Relaxed structures from a DFT study of HCO adsorbed on Rh(111) precovered with 6.0 CO per nm²

They can include metastable forms and reference structures, such as a clean host or a free molecule. Learned potentials proposed many of the starting structures, and made any amorphous part.

A slab (C7HO7Rh64), relaxed in rev-vdW-DF2 with the first 32 atoms held:
79
Lattice="10.7803 0 0 -5.3901 9.336 0 0 0 22.5" pbc="T T F"
Rh 0 1.556 6
Rh 2.695 1.556 6
Rh 5.39 1.556 6
Rh 8.085 1.556 6
Rh -1.347 3.89 6
Rh 1.347 3.89 6
Rh 4.043 3.89 6
Rh 6.738 3.89 6
Rh -2.695 6.224 6
Rh 0 6.224 6
Rh 2.695 6.224 6
Rh 5.39 6.224 6
Rh -4.043 8.558 6
Rh -1.348 8.558 6
Rh 1.348 8.558 6
Rh 4.043 8.558 6
Rh 1.347 0.778 8.2
Rh 4.043 0.778 8.2
Rh 6.738 0.778 8.2
Rh 9.433 0.778 8.2
Rh 0 3.112 8.2
Rh 2.695 3.112 8.2
Rh 5.39 3.112 8.2
Rh 8.085 3.112 8.2
Rh -1.347 5.446 8.2
Rh 1.347 5.446 8.2
Rh 4.043 5.446 8.2
Rh 6.738 5.446 8.2
Rh -2.695 7.78 8.2
Rh 0 7.78 8.2
Rh 2.695 7.78 8.2
Rh 5.39 7.78 8.2
Rh 2.682 0.004 10.351
Rh 5.39 0.001 10.36
Rh 8.079 0.002 10.366
Rh 10.774 0 10.366
Rh -1.351 2.339 10.363
Rh 1.343 2.337 10.377
Rh 4.033 2.344 10.351
Rh 6.739 2.334 10.364
Rh -0.006 4.668 10.364
Rh 2.693 4.673 10.367
Rh 5.387 4.67 10.368
Rh 8.078 4.672 10.37
Rh -1.347 7.001 10.365
Rh 1.343 7.006 10.366
Rh 4.055 6.995 10.41
Rh 6.735 7.004 10.367
Rh 2.747 1.527 12.517
Rh 5.355 1.572 12.588
Rh 8.041 1.587 12.59
Rh -1.315 3.871 12.567
Rh 4.002 3.891 12.578
Rh -0.049 6.247 12.591
Rh 5.395 6.222 12.559
Rh -4.063 8.593 12.577
Rh -1.378 8.581 12.588
Rh 1.346 8.559 12.57
Rh -0.005 1.565 12.669
Rh 1.337 3.889 12.669
Rh 6.744 3.925 12.677
Rh -2.721 6.2 12.677
Rh 2.663 6.238 12.658
Rh 4.015 8.579 12.658
C 6.721 2.308 14.012
C -1.334 7.032 14.011
C -0.04 3.134 14.078
C 2.712 4.66 14.053
C 2.647 7.806 14.072
C -5.375 9.325 14.053
C 7 5.295 14.284
O 5.918 5.919 14.546
H 7.601 4.949 15.148
O 6.702 2.221 15.193
O -0.159 3.201 15.249
O 2.821 4.606 15.226
O -1.268 7.091 15.192
O 2.544 7.867 15.243
O -5.272 9.254 15.225

A slab (C7HO7Rh64), relaxed in rev-vdW-DF2 with the first 32 atoms held:
79
Lattice="10.7803 0 0 -5.3901 9.336 0 0 0 22.5" pbc="T T F"
Rh 0 1.556 6
Rh 2.695 1.556 6
Rh 5.39 1.556 6
Rh 8.085 1.556 6
Rh -1.347 3.89 6
Rh 1.347 3.89 6
Rh 4.043 3.89 6
Rh 6.738 3.89 6
Rh -2.695 6.224 6
Rh 0 6.224 6
Rh 2.695 6.224 6
Rh 5.39 6.224 6
Rh -4.043 8.558 6
Rh -1.348 8.558 6
Rh 1.348 8.558 6
Rh 4.043 8.558 6
Rh 1.347 0.778 8.2
Rh 4.043 0.778 8.2
Rh 6.738 0.778 8.2
Rh 9.433 0.778 8.2
Rh 0 3.112 8.2
Rh 2.695 3.112 8.2
Rh 5.39 3.112 8.2
Rh 8.085 3.112 8.2
Rh -1.347 5.446 8.2
Rh 1.347 5.446 8.2
Rh 4.043 5.446 8.2
Rh 6.738 5.446 8.2
Rh -2.695 7.78 8.2
Rh 0 7.78 8.2
Rh 2.695 7.78 8.2
Rh 5.39 7.78 8.2
Rh 5.384 0.005 10.363
Rh 1.342 2.33 10.361
Rh 4.034 2.331 10.365
Rh 6.748 2.328 10.373
Rh 9.438 2.317 10.406
Rh -0.002 4.669 10.362
Rh 2.691 4.669 10.363
Rh 5.391 4.664 10.369
Rh 8.08 4.672 10.35
Rh -1.355 7.003 10.363
Rh 1.345 7.003 10.351
Rh 4.038 7.002 10.367
Rh 6.731 7.011 10.368
Rh -2.68 9.325 10.395
Rh 2.692 9.321 10.358
Rh 5.391 9.332 10.365
Rh 6.773 3.88 12.509
Rh 2.676 1.568 12.589
Rh 5.384 1.58 12.581
Rh 8.05 1.597 12.58
Rh -1.394 3.902 12.595
Rh 1.309 3.894 12.58
Rh -2.73 6.223 12.585
Rh -0.009 6.237 12.591
Rh 2.698 6.215 12.564
Rh 1.348 8.532 12.609
Rh -4.07 8.561 12.587
Rh 3.981 8.583 12.611
Rh 0.01 1.535 12.667
Rh 4.033 3.906 12.666
Rh 5.366 6.213 12.664
Rh -1.325 8.546 12.661
C 4.032 2.35 14.004
C -0.007 4.685 13.959
C 6.714 6.994 14.006
C 3.983 5.461 14.067
C 2.696 8.931 14.187
O 7.969 0.831 14.516
C 0.277 1.328 14.49
C -1.022 8.389 14.484
H 2.708 8.193 15.017
O -0.02 4.683 15.146
O 4.032 2.217 15.18
O 3.856 5.553 15.238
O -3.968 7.074 15.183
O 0.417 1.22 15.627
O -0.858 8.303 15.62

A slab (C7HO7Rh64), relaxed in rev-vdW-DF2 with the first 32 atoms held:
79
Lattice="10.7803 0 0 -5.3901 9.336 0 0 0 22.5" pbc="T T F"
Rh 0 1.556 6
Rh 2.695 1.556 6
Rh 5.39 1.556 6
Rh 8.085 1.556 6
Rh -1.347 3.89 6
Rh 1.347 3.89 6
Rh 4.043 3.89 6
Rh 6.738 3.89 6
Rh -2.695 6.224 6
Rh 0 6.224 6
Rh 2.695 6.224 6
Rh 5.39 6.224 6
Rh -4.043 8.558 6
Rh -1.348 8.558 6
Rh 1.348 8.558 6
Rh 4.043 8.558 6
Rh 1.347 0.778 8.2
Rh 4.043 0.778 8.2
Rh 6.738 0.778 8.2
Rh 9.433 0.778 8.2
Rh 0 3.112 8.2
Rh 2.695 3.112 8.2
Rh 5.39 3.112 8.2
Rh 8.085 3.112 8.2
Rh -1.347 5.446 8.2
Rh 1.347 5.446 8.2
Rh 4.043 5.446 8.2
Rh 6.738 5.446 8.2
Rh -2.695 7.78 8.2
Rh 0 7.78 8.2
Rh 2.695 7.78 8.2
Rh 5.39 7.78 8.2
Rh 8.075 0.008 10.349
Rh 1.335 7.006 10.349
Rh 0.003 -0.001 10.363
Rh 2.693 0.003 10.362
Rh 5.384 0.003 10.375
Rh 1.348 2.334 10.369
Rh 4.039 2.334 10.362
Rh 6.736 2.336 10.364
Rh 9.426 2.342 10.367
Rh -0.011 4.669 10.367
Rh 2.697 4.665 10.363
Rh 5.39 4.663 10.369
Rh 8.076 4.673 10.374
Rh -4.039 7.003 10.369
Rh -1.35 7.002 10.364
Rh 4.063 6.99 10.399
Rh 1.393 8.531 12.512
Rh 2.724 1.538 12.566
Rh 8.036 1.558 12.585
Rh -1.323 3.876 12.577
Rh 4 3.911 12.582
Rh 5.373 6.233 12.559
Rh -0.027 6.264 12.585
Rh 2.649 6.252 12.585
Rh -4.082 8.583 12.582
Rh 3.995 8.583 12.585
Rh -0.01 1.572 12.658
Rh 5.376 1.564 12.669
Rh 1.328 3.89 12.659
Rh 6.746 3.919 12.673
Rh -2.717 6.201 12.674
Rh -1.362 8.565 12.669
C 2.711 4.689 14.009
C 5.379 9.31 14.008
C 4.007 0.798 14.084
C 6.747 2.322 14.054
C -0.047 3.138 14.076
C -1.333 6.999 14.055
C 6.996 5.296 14.277
O 5.914 5.92 14.538
H 7.595 4.949 15.141
O 6.85 2.281 15.232
O -0.15 3.197 15.249
O 2.793 4.754 15.185
O -1.246 6.931 15.232
O 5.364 9.206 15.185
O 3.893 0.863 15.254

A slab (C7HO7Rh64), relaxed in rev-vdW-DF2 with the first 32 atoms held:
79
Lattice="10.7803 0 0 -5.3901 9.336 0 0 0 22.5" pbc="T T F"
Rh 0 1.556 6
Rh 2.695 1.556 6
Rh 5.39 1.556 6
Rh 8.085 1.556 6
Rh -1.347 3.89 6
Rh 1.347 3.89 6
Rh 4.043 3.89 6
Rh 6.738 3.89 6
Rh -2.695 6.224 6
Rh 0 6.224 6
Rh 2.695 6.224 6
Rh 5.39 6.224 6
Rh -4.043 8.558 6
Rh -1.348 8.558 6
Rh 1.348 8.558 6
Rh 4.043 8.558 6
Rh 1.347 0.778 8.2
Rh 4.043 0.778 8.2
Rh 6.738 0.778 8.2
Rh 9.433 0.778 8.2
Rh 0 3.112 8.2
Rh 2.695 3.112 8.2
Rh 5.39 3.112 8.2
Rh 8.085 3.112 8.2
Rh -1.347 5.446 8.2
Rh 1.347 5.446 8.2
Rh 4.043 5.446 8.2
Rh 6.738 5.446 8.2
Rh -2.695 7.78 8.2
Rh 0 7.78 8.2
Rh 2.695 7.78 8.2
Rh 5.39 7.78 8.2
Rh 5.389 0.002 10.349
Rh -0.001 0 10.37
Rh 8.082 0.001 10.352
Rh 1.341 2.342 10.37
Rh 4.035 2.346 10.365
Rh 9.426 2.342 10.362
Rh 6.731 2.358 10.384
Rh 0.001 4.67 10.366
Rh 2.691 4.671 10.367
Rh 5.388 4.679 10.39
Rh 8.086 4.662 10.367
Rh -1.364 7.004 10.367
Rh 1.339 7.009 10.365
Rh 4.033 7.007 10.36
Rh 6.723 6.999 10.372
Rh -2.705 9.335 10.365
Rh 1.328 8.628 12.508
Rh 5.381 1.537 12.587
Rh 8.069 1.534 12.587
Rh 2.674 1.552 12.648
Rh -1.357 3.873 12.586
Rh 4.034 3.889 12.586
Rh 1.338 3.951 12.568
Rh -2.703 6.228 12.582
Rh 5.389 6.235 12.564
Rh -1.332 8.547 12.587
Rh 3.994 8.527 12.603
Rh -4.059 8.574 12.574
Rh -0.003 1.55 12.653
Rh 6.737 3.913 12.68
Rh -0.005 6.232 12.682
Rh 2.674 6.251 12.689
C 4.022 2.315 13.997
C 9.435 2.316 14.003
C -1.384 7.022 14.013
C 1.331 0.753 14.065
C 1.343 5.429 14.084
C 3.728 7.269 14.226
C 6.76 4.152 14.517
O 4.802 6.634 14.523
H 3.126 7.645 15.078
O 1.332 0.63 15.237
O 4.12 2.391 15.174
O 9.332 2.369 15.181
O -1.502 7.073 15.189
O 1.35 5.318 15.26
O 6.768 4.3 15.655

A slab (C7HO7Rh64), relaxed in rev-vdW-DF2 with the first 32 atoms held:
79
Lattice="10.7803 0 0 -5.3901 9.336 0 0 0 22.5" pbc="T T F"
Rh 0 1.556 6
Rh 2.695 1.556 6
Rh 5.39 1.556 6
Rh 8.085 1.556 6
Rh -1.347 3.89 6
Rh 1.347 3.89 6
Rh 4.043 3.89 6
Rh 6.738 3.89 6
Rh -2.695 6.224 6
Rh 0 6.224 6
Rh 2.695 6.224 6
Rh 5.39 6.224 6
Rh -4.043 8.558 6
Rh -1.348 8.558 6
Rh 1.348 8.558 6
Rh 4.043 8.558 6
Rh 1.347 0.778 8.2
Rh 4.043 0.778 8.2
Rh 6.738 0.778 8.2
Rh 9.433 0.778 8.2
Rh 0 3.112 8.2
Rh 2.695 3.112 8.2
Rh 5.39 3.112 8.2
Rh 8.085 3.112 8.2
Rh -1.347 5.446 8.2
Rh 1.347 5.446 8.2
Rh 4.043 5.446 8.2
Rh 6.738 5.446 8.2
Rh -2.695 7.78 8.2
Rh 0 7.78 8.2
Rh 2.695 7.78 8.2
Rh 5.39 7.78 8.2
Rh 2.688 0.005 10.358
Rh 5.385 0.011 10.387
Rh 8.078 0.011 10.365
Rh 10.776 0.001 10.375
Rh 1.338 2.332 10.363
Rh 4.05 2.321 10.363
Rh 6.736 2.325 10.357
Rh 9.431 2.333 10.367
Rh -0.003 4.673 10.364
Rh 2.719 4.662 10.38
Rh 5.39 4.668 10.365
Rh 8.075 4.678 10.362
Rh -4.043 7.003 10.364
Rh -1.346 7.009 10.364
Rh 1.346 7.005 10.368
Rh 4.043 7.011 10.367
Rh 2.678 6.186 12.517
Rh 8.059 1.545 12.576
Rh -0.019 1.607 12.573
Rh 2.674 1.56 12.563
Rh 1.336 3.923 12.597
Rh 4.015 3.909 12.58
Rh 6.741 3.895 12.562
Rh -2.701 6.209 12.588
Rh 5.354 6.248 12.576
Rh 0.015 6.267 12.588
Rh 5.369 1.64 12.685
Rh -1.351 3.899 12.66
Rh -4.059 8.558 12.653
Rh -1.362 8.562 12.655
Rh 1.335 8.562 12.659
Rh 4.031 8.566 12.679
C 2.667 0.029 14.032
C 8.07 0.046 14.05
C 0.041 3.133 14.034
C 8.05 4.684 14.002
C -0.021 7.776 14.071
C 5.375 7.77 14.076
C 5.064 2.351 14.462
O 4.381 3.376 14.637
O 2.681 0.189 15.203
O 8.046 0.195 15.223
O 0.113 3.065 15.21
O 7.935 4.72 15.179
O 5.386 7.637 15.247
O -0.026 7.675 15.246
H 5.468 1.818 15.353
